Relaxed structures: P42/mnm SnO2(110) on P-4m2 InGaSb2(100) [zincblende (110)]

4 cells of SnO2(110) on 3 of InGaSb2(100), with [001] along [001]; the film is strained by −0.3% and −0.8% in the plane and +0.3% along its normal. The learned potential PET-MAD placed the film on the substrate, for up to three pairs of terminations. DFT then relaxed up to 6 Å on each side of the interface, with the rest of the substrate held and the rest of the film rigid, and the same atoms of each slab alone.

The interface (15 Ga, 15 In, 96 O, 30 Sb and 48 Sn atoms), relaxed in r2SCAN+rVV10:
204
Lattice="0 6.3882 0 -13.3339 0 0 0 0 56" pbc="T T F"
Sb -11.119 4.46 7.367
Sb -6.674 4.46 7.367
Sb -2.229 4.46 7.367
In -8.896 5.939 8.117
In -4.452 5.939 8.117
In -0.007 5.939 8.117
Ga -11.106 3.246 9.749
Ga -6.662 3.246 9.749
Ga -2.217 3.246 9.749
Sb -13.331 1.752 9.809
Sb -8.886 1.752 9.809
Sb -4.441 1.752 9.809
In -8.889 0 12.026
In -4.445 0 12.026
In 0 0 12.026
Sb -11.112 4.681 12.026
Sb -6.667 4.681 12.026
Sb -2.222 4.681 12.026
Sb -8.889 1.708 14.249
Sb -4.445 1.708 14.249
Sb 0 1.708 14.249
Ga -11.112 3.194 14.249
Ga -6.667 3.194 14.249
Ga -2.222 3.194 14.249
In -8.889 0 16.471
In -4.445 0 16.471
In 0 0 16.471
Sb -11.112 4.681 16.471
Sb -6.667 4.681 16.471
Sb -2.222 4.681 16.471
Sb -8.889 1.708 18.694
Sb -4.445 1.708 18.694
Sb 0 1.708 18.694
Ga -11.112 3.194 18.694
Ga -6.667 3.194 18.694
Ga -2.222 3.194 18.694
In -8.889 0 20.916
In -4.445 0 20.916
In 0 0 20.916
Sb -11.112 4.681 20.916
Sb -6.667 4.681 20.916
Sb -2.222 4.681 20.916
Sb -13.331 1.718 23.138
Ga -11.13 3.211 23.14
Ga -6.664 3.155 23.093
Ga -2.198 3.211 23.14
Sb -8.896 1.71 23.154
Sb -4.431 1.709 23.155
Sb -11.177 4.792 25.304
Sb -2.148 4.791 25.305
In -8.825 6.232 25.258
In -4.5 6.232 25.261
Sb -6.663 4.49 25.368
In -13.329 0.206 25.492
Sb -8.842 1.612 27.427
Sb -4.478 1.607 27.432
Ga -10.892 3.307 27.459
Ga -2.426 3.304 27.459
Sb -13.325 1.971 27.697
Ga -6.658 3.236 27.819
O -9.916 0.978 29.12
O -3.391 0.978 29.122
O -10.138 4.019 29.09
O -3.171 4.018 29.091
O -12.039 5.697 30.27
O -7.969 5.694 30.327
O -5.337 5.692 30.329
O -1.267 5.696 30.272
Sn -13.32 0.943 30.406
Sn -6.653 4.084 30.371
Sn -9.994 5.688 30.373
Sn -3.312 5.687 30.374
Sn -6.652 0.897 30.507
Sn -9.996 2.514 30.581
O -7.983 2.482 30.57
O -5.323 2.484 30.571
Sn -3.31 2.513 30.582
O -12.023 2.562 30.562
O -1.283 2.563 30.565
Sn -13.32 4.136 30.607
O -10.054 0.849 31.763
O -3.253 0.849 31.764
O -10.002 4.166 31.77
O -3.303 4.166 31.771
O -13.319 0.887 32.482
O -6.652 0.884 32.526
O -6.653 4.13 32.474
O -13.319 4.143 32.576
Sn -9.988 0.904 33.835
Sn -3.316 0.904 33.836
Sn -13.319 2.499 33.836
O -11.283 2.512 33.792
O -8.698 2.509 33.776
Sn -6.652 2.519 33.809
O -4.607 2.509 33.778
O -2.022 2.512 33.791
Sn -9.985 4.117 33.842
Sn -3.32 4.116 33.842
O -8.691 5.705 33.83
Sn -6.652 5.694 33.841
O -4.614 5.705 33.831
O -2.018 5.704 33.849
Sn -13.319 5.722 33.873
O -11.287 5.704 33.85
O -13.32 0.915 35.138
O -6.654 0.915 35.138
O -13.32 4.109 35.138
O -6.654 4.109 35.138
O -9.984 0.914 35.884
O -3.317 0.914 35.884
O -9.984 4.108 35.884
O -3.317 4.108 35.884
Sn -13.317 0.915 37.197
Sn -6.651 0.915 37.197
O -12.025 2.519 37.194
Sn -9.984 2.511 37.197
O -7.944 2.506 37.198
O -5.358 2.519 37.194
Sn -3.317 2.511 37.197
O -1.277 2.506 37.198
Sn -13.317 4.109 37.197
Sn -6.651 4.109 37.197
O -12.025 5.713 37.194
Sn -9.984 5.706 37.197
O -7.944 5.7 37.198
O -5.358 5.713 37.194
Sn -3.317 5.706 37.197
O -1.277 5.7 37.198
O -9.987 0.915 38.509
O -3.32 0.915 38.509
O -9.987 4.109 38.509
O -3.32 4.109 38.509
O -13.318 0.914 39.255
O -6.651 0.914 39.255
O -13.318 4.108 39.255
O -6.651 4.108 39.255
Sn -9.984 0.915 40.568
Sn -3.317 0.915 40.568
Sn -13.317 2.511 40.568
O -11.277 2.506 40.569
O -8.691 2.519 40.565
Sn -6.65 2.511 40.568
O -4.61 2.506 40.569
O -2.025 2.519 40.565
Sn -9.984 4.109 40.568
Sn -3.317 4.109 40.568
Sn -13.317 5.706 40.568
O -11.277 5.7 40.569
O -8.691 5.713 40.565
Sn -6.65 5.706 40.568
O -4.61 5.7 40.569
O -2.025 5.713 40.565
O -13.32 0.915 41.88
O -6.654 0.915 41.88
O -13.32 4.109 41.88
O -6.654 4.109 41.88
O -9.984 0.914 42.627
O -3.317 0.914 42.627
O -9.984 4.108 42.627
O -3.317 4.108 42.627
O -12.016 2.511 43.925
Sn -9.986 2.511 43.885
O -7.956 2.511 43.931
O -5.349 2.511 43.925
Sn -3.319 2.511 43.885
O -1.289 2.511 43.931
O -12.016 5.705 43.925
Sn -9.986 5.705 43.885
O -7.956 5.705 43.931
O -5.349 5.705 43.925
Sn -3.319 5.705 43.885
O -1.289 5.705 43.931
Sn -13.32 0.914 43.98
Sn -6.653 0.914 43.98
Sn -13.32 4.108 43.98
Sn -6.653 4.108 43.98
O -9.991 0.914 45.209
O -3.324 0.914 45.209
O -9.991 4.109 45.209
O -3.324 4.109 45.209
O -13.316 0.913 46.027
O -6.649 0.913 46.027
O -13.316 4.107 46.027
O -6.649 4.107 46.027
Sn -9.987 0.915 47.199
Sn -3.32 0.915 47.199
Sn -9.987 4.109 47.199
Sn -3.32 4.109 47.199
Sn -13.319 2.512 47.481
O -11.223 2.512 47.475
O -8.749 2.512 47.461
Sn -6.652 2.512 47.481
O -4.556 2.512 47.475
O -2.082 2.512 47.461
Sn -13.319 5.706 47.481
O -11.223 5.706 47.475
O -8.749 5.706 47.461
Sn -6.652 5.706 47.481
O -4.556 5.706 47.475
O -2.082 5.706 47.461
O -13.325 0.915 48.65
O -6.658 0.915 48.65
O -13.325 4.11 48.65
O -6.658 4.11 48.65

The strained slab of P42/mnm SnO2(110) alone (96 O and 48 Sn atoms), relaxed in r2SCAN+rVV10:
144
Lattice="0 6.3882 0 -13.3339 0 0 0 0 33.6" pbc="T T F"
O -9.983 0.927 7.032
O -3.316 0.927 7.032
O -9.983 4.121 7.032
O -3.316 4.121 7.032
O -12.076 2.524 8.232
Sn -9.982 2.524 8.199
O -7.887 2.524 8.229
O -5.41 2.524 8.232
Sn -3.315 2.524 8.199
O -1.22 2.524 8.229
O -12.077 5.718 8.232
Sn -9.982 5.718 8.199
O -7.887 5.718 8.229
O -5.41 5.718 8.232
Sn -3.315 5.718 8.199
O -1.22 5.718 8.229
Sn -13.316 0.927 8.487
Sn -6.648 0.927 8.487
Sn -13.315 4.121 8.487
Sn -6.649 4.121 8.487
O -9.981 0.927 9.659
O -3.314 0.927 9.659
O -9.981 4.121 9.659
O -3.314 4.121 9.659
O -13.315 0.927 10.47
O -6.648 0.927 10.47
O -13.315 4.121 10.47
O -6.648 4.121 10.47
Sn -9.981 0.927 11.699
Sn -3.314 0.926 11.699
Sn -9.981 4.121 11.699
Sn -3.314 4.121 11.699
Sn -13.315 2.524 11.797
O -11.288 2.524 11.756
O -8.674 2.524 11.755
Sn -6.647 2.524 11.797
O -4.62 2.524 11.756
O -2.008 2.524 11.755
Sn -13.314 5.718 11.797
O -11.287 5.718 11.756
O -8.675 5.718 11.755
Sn -6.648 5.718 11.797
O -4.621 5.718 11.756
O -2.007 5.718 11.755
O -13.315 0.927 13.056
O -6.648 0.927 13.056
O -13.315 4.121 13.056
O -6.648 4.121 13.056
O -9.979 0.926 13.802
O -3.312 0.926 13.802
O -9.979 4.12 13.802
O -3.312 4.12 13.802
Sn -13.312 0.927 15.115
Sn -6.645 0.927 15.115
O -12.02 2.531 15.112
Sn -9.979 2.523 15.115
O -7.938 2.518 15.115
O -5.353 2.531 15.112
Sn -3.312 2.523 15.115
O -1.271 2.518 15.115
Sn -13.312 4.121 15.115
Sn -6.645 4.121 15.115
O -12.02 5.725 15.112
Sn -9.979 5.718 15.115
O -7.938 5.712 15.115
O -5.353 5.725 15.112
Sn -3.312 5.718 15.115
O -1.271 5.712 15.115
O -9.982 0.927 16.427
O -3.315 0.927 16.427
O -9.982 4.121 16.427
O -3.315 4.121 16.427
O -13.312 0.926 17.173
O -6.645 0.926 17.173
O -13.312 4.12 17.173
O -6.645 4.12 17.173
Sn -9.979 0.927 18.486
Sn -3.312 0.927 18.486
Sn -13.312 2.523 18.486
O -11.272 2.518 18.486
O -8.686 2.531 18.483
Sn -6.645 2.523 18.486
O -4.605 2.518 18.486
O -2.019 2.531 18.483
Sn -9.979 4.121 18.486
Sn -3.312 4.121 18.486
Sn -13.312 5.718 18.486
O -11.272 5.712 18.486
O -8.686 5.725 18.483
Sn -6.645 5.718 18.486
O -4.605 5.712 18.486
O -2.019 5.725 18.483
O -13.315 0.927 19.798
O -6.648 0.927 19.798
O -13.315 4.121 19.798
O -6.648 4.121 19.798
O -9.979 0.926 20.544
O -3.312 0.926 20.544
O -9.979 4.12 20.544
O -3.312 4.12 20.544
O -12.011 2.523 21.843
Sn -9.981 2.523 21.802
O -7.95 2.523 21.849
O -5.344 2.523 21.843
Sn -3.314 2.523 21.802
O -1.283 2.523 21.849
O -12.011 5.718 21.843
Sn -9.981 5.717 21.802
O -7.95 5.717 21.849
O -5.344 5.718 21.843
Sn -3.314 5.717 21.802
O -1.283 5.717 21.849
Sn -13.314 0.926 21.897
Sn -6.647 0.926 21.897
Sn -13.314 4.12 21.897
Sn -6.647 4.12 21.897
O -9.985 0.927 23.126
O -3.318 0.927 23.126
O -9.985 4.121 23.126
O -3.318 4.121 23.126
O -13.31 0.925 23.944
O -6.643 0.925 23.944
O -13.31 4.119 23.944
O -6.643 4.119 23.944
Sn -9.981 0.927 25.117
Sn -3.314 0.927 25.117
Sn -9.981 4.121 25.117
Sn -3.314 4.121 25.117
Sn -13.314 2.524 25.398
O -11.217 2.524 25.393
O -8.744 2.524 25.379
Sn -6.647 2.524 25.398
O -4.55 2.524 25.393
O -2.077 2.524 25.379
Sn -13.314 5.718 25.398
O -11.217 5.718 25.393
O -8.744 5.718 25.379
Sn -6.647 5.718 25.398
O -4.55 5.718 25.393
O -2.077 5.718 25.379
O -13.319 0.928 26.567
O -6.652 0.928 26.567
O -13.319 4.122 26.567
O -6.652 4.122 26.567

The interface (15 Ga, 15 In, 96 O, 30 Sb and 48 Sn atoms), relaxed in r2SCAN+rVV10:
204
Lattice="0 6.3882 0 -13.3339 0 0 0 0 56" pbc="T T F"
Sb -8.892 1.559 7.262
Sb -4.447 1.559 7.262
Sb -0.003 1.559 7.262
Ga -11.115 2.757 8.122
Ga -6.67 2.757 8.122
Ga -2.225 2.757 8.122
In -13.331 0.079 9.694
In -8.887 0.079 9.694
In -4.442 0.079 9.694
Sb -11.112 4.736 9.855
Sb -6.668 4.736 9.855
Sb -2.223 4.736 9.855
Sb -8.889 1.708 12.022
Sb -4.445 1.708 12.022
Sb 0 1.708 12.022
Ga -11.112 3.194 12.022
Ga -6.667 3.194 12.022
Ga -2.222 3.194 12.022
In -8.889 0 14.245
In -4.445 0 14.245
In 0 0 14.245
Sb -11.112 4.681 14.245
Sb -6.667 4.681 14.245
Sb -2.222 4.681 14.245
Sb -8.889 1.708 16.467
Sb -4.445 1.708 16.467
Sb 0 1.708 16.467
Ga -11.112 3.194 16.467
Ga -6.667 3.194 16.467
Ga -2.222 3.194 16.467
In -8.889 0 18.689
In -4.445 0 18.689
In 0 0 18.689
Sb -11.112 4.681 18.689
Sb -6.667 4.681 18.689
Sb -2.222 4.681 18.689
Sb -8.889 1.708 20.912
Sb -4.445 1.708 20.912
Sb 0 1.708 20.912
Ga -11.112 3.194 20.912
Ga -6.667 3.194 20.912
Ga -2.222 3.194 20.912
Sb -11.115 4.722 23.111
Sb -6.689 4.695 23.121
Sb -2.205 4.695 23.121
In -4.447 6.351 23.106
In -13.326 0.04 23.158
In -8.902 0.039 23.157
Sb -4.448 1.634 25.34
Sb -13.281 1.831 25.335
Sb -8.95 1.832 25.333
Ga -6.658 3.121 25.269
Ga -2.238 3.124 25.271
Ga -11.115 3.396 25.412
In -8.704 0.02 27.4
In -0.202 0.014 27.397
Sb -6.561 4.602 27.468
Sb -2.344 4.592 27.478
Sb -11.117 4.876 27.643
In -4.448 0.216 27.787
O -7.812 0.782 29.234
O -1.077 0.782 29.236
O -7.732 4.085 29.202
O -1.153 4.084 29.205
O -12.39 2.424 30.375
O -9.829 2.425 30.374
Sn -4.442 0.842 30.505
Sn -7.779 2.432 30.485
Sn -1.106 2.431 30.487
O -5.745 2.486 30.494
O -3.14 2.485 30.497
Sn -11.11 4.057 30.49
Sn -7.774 5.641 30.647
Sn -1.111 5.641 30.649
O -12.402 5.686 30.563
O -9.816 5.685 30.561
Sn -11.109 0.867 30.709
Sn -4.442 4.03 30.705
O -5.751 5.579 30.651
O -3.134 5.58 30.656
O -7.788 0.89 31.881
O -1.098 0.889 31.883
O -7.853 3.996 31.866
O -1.033 3.996 31.868
O -4.444 0.867 32.592
O -11.108 4.027 32.576
O -11.109 0.872 32.678
O -4.443 4.025 32.687
Sn -7.777 0.857 33.949
Sn -1.108 0.857 33.95
O -6.481 2.448 33.937
O -2.406 2.448 33.938
Sn -7.779 4.038 33.943
Sn -1.106 4.038 33.943
O -13.146 5.642 33.908
O -9.074 5.642 33.908
O -6.485 5.641 33.898
O -2.401 5.641 33.9
Sn -4.443 5.655 33.946
O -13.142 2.448 33.95
O -9.078 2.448 33.95
Sn -4.443 2.434 33.969
Sn -11.11 2.465 33.975
Sn -11.11 5.628 33.953
O -11.111 0.851 35.252
O -4.444 0.851 35.252
O -11.111 4.045 35.252
O -4.444 4.045 35.252
O -7.774 0.851 35.998
O -1.107 0.851 35.998
O -7.774 4.045 35.998
O -1.107 4.045 35.998
Sn -11.108 0.852 37.311
Sn -4.441 0.852 37.311
O -12.401 2.443 37.311
Sn -7.774 2.448 37.311
O -5.734 2.443 37.311
Sn -1.107 2.448 37.311
O -9.815 2.455 37.308
O -3.148 2.455 37.308
Sn -11.108 4.046 37.311
Sn -4.441 4.046 37.311
O -12.401 5.637 37.311
O -9.815 5.65 37.308
Sn -7.774 5.642 37.311
O -5.734 5.637 37.311
O -3.148 5.65 37.308
Sn -1.107 5.642 37.311
O -7.777 0.851 38.623
O -1.111 0.851 38.623
O -7.777 4.045 38.623
O -1.111 4.045 38.623
O -11.108 0.851 39.369
O -4.441 0.851 39.369
O -11.108 4.045 39.369
O -4.441 4.045 39.369
Sn -7.774 0.852 40.682
Sn -1.107 0.852 40.682
Sn -11.108 2.448 40.682
O -9.068 2.443 40.682
Sn -4.441 2.448 40.682
O -2.401 2.443 40.682
O -13.149 2.455 40.679
O -6.482 2.455 40.679
Sn -7.774 4.046 40.682
Sn -1.107 4.046 40.682
O -13.149 5.65 40.679
Sn -11.108 5.642 40.682
O -9.068 5.637 40.682
O -6.482 5.65 40.679
Sn -4.441 5.642 40.682
O -2.401 5.637 40.682
O -11.111 0.851 41.994
O -4.444 0.851 41.994
O -11.111 4.045 41.994
O -4.444 4.045 41.994
O -7.774 0.851 42.74
O -1.107 0.851 42.74
O -7.774 4.045 42.74
O -1.107 4.045 42.74
O -12.413 2.448 44.045
O -9.806 2.448 44.039
Sn -7.776 2.447 43.998
O -5.746 2.448 44.045
O -3.139 2.448 44.039
Sn -1.109 2.447 43.998
O -12.413 5.642 44.045
O -9.806 5.642 44.039
Sn -7.776 5.642 43.998
O -5.746 5.642 44.045
O -3.139 5.642 44.039
Sn -1.109 5.642 43.998
Sn -11.11 0.851 44.093
Sn -4.443 0.851 44.093
Sn -11.11 4.045 44.093
Sn -4.443 4.045 44.093
O -7.781 0.851 45.322
O -1.114 0.851 45.322
O -7.781 4.045 45.322
O -1.114 4.045 45.322
O -11.106 0.849 46.14
O -4.439 0.849 46.14
O -11.106 4.043 46.14
O -4.439 4.043 46.14
Sn -7.777 0.852 47.313
Sn -1.11 0.852 47.313
Sn -7.777 4.046 47.313
Sn -1.11 4.046 47.313
O -13.207 2.449 47.575
Sn -11.11 2.448 47.594
O -9.013 2.448 47.589
O -6.54 2.449 47.575
Sn -4.443 2.448 47.594
O -2.346 2.448 47.589
O -13.207 5.643 47.575
Sn -11.11 5.642 47.594
O -9.013 5.642 47.589
O -6.54 5.643 47.575
Sn -4.443 5.642 47.594
O -2.346 5.642 47.589
O -11.115 0.852 48.763
O -4.448 0.852 48.763
O -11.115 4.046 48.763
O -4.448 4.046 48.763
